Relaxed crystal structures

Cs3LaBi2O6 (P-3m1), relaxed in r2SCAN+rVV10:
{"group": "P-3m1", "cell": {"a": 6.459, "c": 7.799}, "sites": [["Cs", "1a", 0, 0, 0], ["Cs", "2d", "1/3", "2/3", 0.3465], ["La", "1b", 0, 0, 0.5], ["Bi", "2d", "1/3", "2/3", 0.8124], ["O", "6i", 0.1737, 0.8263, 0.6834]]}

BaLaSmCuO5 (Cmmm), relaxed in r2SCAN+rVV10:
{"group": "Cmmm", "cell": {"a": 9.421, "b": 9.557, "c": 5.802}, "sites": [["Ba", "4e", 0.25, 0.25, 0], ["La", "4j", 0, 0.1731, 0.5], ["Sm", "4h", 0.328, 0, 0.5], ["Cu", "2a", 0, 0, 0], ["Cu", "2b", 0.5, 0, 0], ["O", "4f", 0.25, 0.25, 0.5], ["O", "8n", 0, 0.3644, 0.2435], ["O", "8o", 0.144, 0, 0.2374]]}

Rb3LaSb2O6 (P-3m1), relaxed in r2SCAN+rVV10:
{"group": "P-3m1", "cell": {"a": 6.25, "c": 7.432}, "sites": [["Rb", "1a", 0, 0, 0], ["Rb", "2d", "1/3", "2/3", 0.3485], ["La", "1b", 0, 0, 0.5], ["Sb", "2d", "1/3", "2/3", 0.8202], ["O", "6i", 0.1774, 0.8226, 0.6928]]}

Sr2LaBeO5 (Pnma), relaxed in r2SCAN+rVV10:
{"group": "Pnma", "cell": {"a": 9.643, "b": 7.521, "c": 6.567}, "sites": [["Sr", "8d", 0.1713, 0.0269, 0.0782], ["La", "4c", 0.0329, 0.25, 0.5856], ["Be", "4c", 0.3917, 0.25, 0.3094], ["O", "4c", 0.2267, 0.25, 0.3587], ["O", "4c", 0.2788, 0.25, 0.8076], ["O", "4c", 0.4774, 0.25, 0.5348], ["O", "8d", 0.0666, 0.5654, 0.6936]]}

Ba2La3NdCu2O10 (Amm2), relaxed in r2SCAN+rVV10:
{"group": "Amm2", "cell": {"a": 5.833, "b": 9.611, "c": 9.582}, "sites": [["Ba", "4d", 0, 0.2484, 0], ["La", "2b", 0.5, 0, 0.4222], ["La", "4e", 0.5, 0.1734, 0.7495], ["Nd", "2b", 0.5, 0, 0.076], ["Cu", "2a", 0, 0, 0.2461], ["Cu", "2a", 0, 0, 0.7507], ["O", "4c", 0.2365, 0, 0.6098], ["O", "4c", 0.2372, 0, 0.8911], ["O", "4e", 0.5, 0.2488, 0.9976], ["O", "8f", 0.239, 0.1383, 0.2445]]}

Cs3LaSb2O6 (P-3m1), relaxed in r2SCAN+rVV10:
{"group": "P-3m1", "cell": {"a": 6.364, "c": 7.835}, "sites": [["Cs", "1a", 0, 0, 0], ["Cs", "2d", "1/3", "2/3", 0.3333], ["La", "1b", 0, 0, 0.5], ["Sb", "2d", "1/3", "2/3", 0.7972], ["O", "6i", 0.1782, 0.8218, 0.68]]}
